Relaxed point defects in FeSi (Pm-3m)

Each is one defect in a periodic cell, named by the atoms that it adds and removes. Nearby atoms may have rearranged, and its site needn't be the most stable one. Unless it was free, the lattice is the bulk crystal's, which may come from another functional.

Zr in place of one Fe atom (Fe31Si32Zr, net moment 1.2 μB), relaxed in r2SCAN:
64
Lattice="5.4538 -5.4538 -5.4538 5.4538 5.4538 -5.4538 5.4538 5.4538 5.4538" pbc="T T T"
Si 9.514 -1.389 -9.515
Fe 10.865 0.002 -8.115
Si 9.543 -1.355 -6.801
Si 9.543 1.359 -6.801
Si 12.255 1.36 -6.797
Fe 8.185 -2.703 -5.452
Fe 5.453 0.002 -5.452
Fe 8.17 0.002 -5.452
Fe 10.906 0.002 -5.452
Fe 8.184 2.708 -5.452
Fe 10.9 2.733 -5.452
Fe 13.61 2.711 -5.452
Si 9.543 -1.355 -4.104
Si 6.801 -1.342 -4.094
Si 6.801 1.347 -4.094
Si 9.543 1.359 -4.104
Si 12.255 1.36 -4.108
Si 9.553 4.106 -4.103
Si 12.274 4.107 -4.103
Si 6.884 -3.93 -3.931
Si 6.883 3.934 -3.93
Fe 10.865 0.002 -2.79
Fe 10.9 2.766 -2.762
Fe 13.656 2.754 -2.75
Fe 5.447 -2.688 -2.689
Fe 8.202 -2.7 -2.7
Fe 5.447 0.002 -2.722
Fe 8.157 0.002 -2.744
Fe 5.447 2.692 -2.689
Fe 8.202 2.704 -2.7
Fe 8.185 5.456 -2.704
Fe 10.901 5.456 -2.729
Fe 13.61 5.456 -2.707
Si 12.337 1.524 -1.52
Si 9.514 -1.389 -1.39
Si 9.514 1.393 -1.39
Si 9.543 4.108 -1.355
Si 12.254 4.111 -1.357
Si 9.543 6.804 -1.356
Si 12.255 6.801 -1.357
Si 4.099 -1.347 -1.348
Si 6.82 -1.347 -1.348
Si 4.099 1.352 -1.348
Si 6.82 1.351 -1.348
Si 6.801 4.098 -1.343
Zr 0.283 0.002 0.001
Fe 2.834 0.003 0.002
Fe 5.501 0.002 0.001
Fe 8.186 0.002 0.002
Fe 5.447 2.725 0.001
Fe 8.157 2.748 0.001
Fe 10.865 2.793 0.001
Fe 8.17 5.456 0.001
Fe 10.864 8.119 0.001
Si 6.801 4.098 1.346
Si 4.099 1.352 1.351
Si 6.82 1.351 1.351
Si 9.514 1.393 1.392
Si 9.543 4.108 1.358
Si 9.543 6.804 1.358
Fe 5.447 2.692 2.691
Fe 8.202 2.704 2.703
Fe 8.184 5.456 2.707
Si 6.883 3.934 3.933

Zr in place of one Si atom (Fe32Si31Zr, net moment 1.3 μB), relaxed in r2SCAN:
64
Lattice="5.4538 -5.4538 -5.4538 5.4538 5.4538 -5.4538 5.4538 5.4538 5.4538" pbc="T T T"
Si 6.817 1.363 -6.817
Si 9.535 1.363 -6.808
Fe 5.455 0.014 -5.453
Fe 8.18 0.014 -5.453
Fe 5.455 2.713 -5.453
Fe 8.18 2.713 -5.453
Fe 10.909 2.726 -5.44
Si 6.817 -1.323 -4.09
Si 4.09 1.363 -4.09
Si 6.817 1.363 -4.09
Si 9.544 1.363 -4.09
Si 6.817 4.05 -4.09
Si 9.553 4.081 -4.09
Si 12.271 4.09 -4.09
Fe 5.394 -2.667 -2.667
Fe 5.455 0.014 -2.728
Fe 8.18 0.014 -2.728
Fe 5.455 2.713 -2.728
Fe 8.18 2.713 -2.728
Fe 10.909 2.726 -2.741
Fe 5.394 5.394 -2.667
Fe 8.24 5.394 -2.667
Fe 10.922 5.455 -2.728
Fe 13.62 5.455 -2.728
Si 4.09 -1.363 -1.363
Si 6.817 -1.354 -1.354
Si 4.1 1.363 -1.373
Si 6.817 1.363 -1.363
Si 9.535 1.363 -1.373
Si 4.09 4.09 -1.363
Si 6.817 4.081 -1.354
Si 9.544 4.09 -1.363
Si 12.271 4.1 -1.373
Si 9.553 6.817 -1.354
Si 6.817 6.817 -1.323
Fe 2.787 -0.06 -0.06
Fe 2.787 2.787 -0.06
Fe 10.848 2.787 -0.06
Fe 5.468 0.001 0.001
Fe 8.166 0.001 0.001
Fe 5.468 2.726 0.001
Fe 8.166 2.726 0.001
Fe 5.455 5.455 0.014
Fe 8.18 5.455 0.014
Fe 8.18 8.18 0.014
Zr 1.363 1.363 1.363
Si 4.131 1.363 1.363
Si 6.817 1.363 1.363
Si 9.504 1.363 1.363
Si 4.1 4.1 1.363
Si 6.817 4.09 1.363
Si 9.535 4.1 1.363
Si 6.817 6.817 1.363
Si 9.535 9.535 1.363
Fe 5.468 2.726 2.726
Fe 8.166 2.726 2.726
Fe 5.455 5.455 2.713
Fe 8.18 5.455 2.713
Fe 8.18 8.18 2.713
Fe 2.787 2.787 2.787
Si 6.817 6.817 4.05
Si 4.09 4.09 4.09
Si 6.817 4.081 4.081
Fe 5.394 5.394 5.394
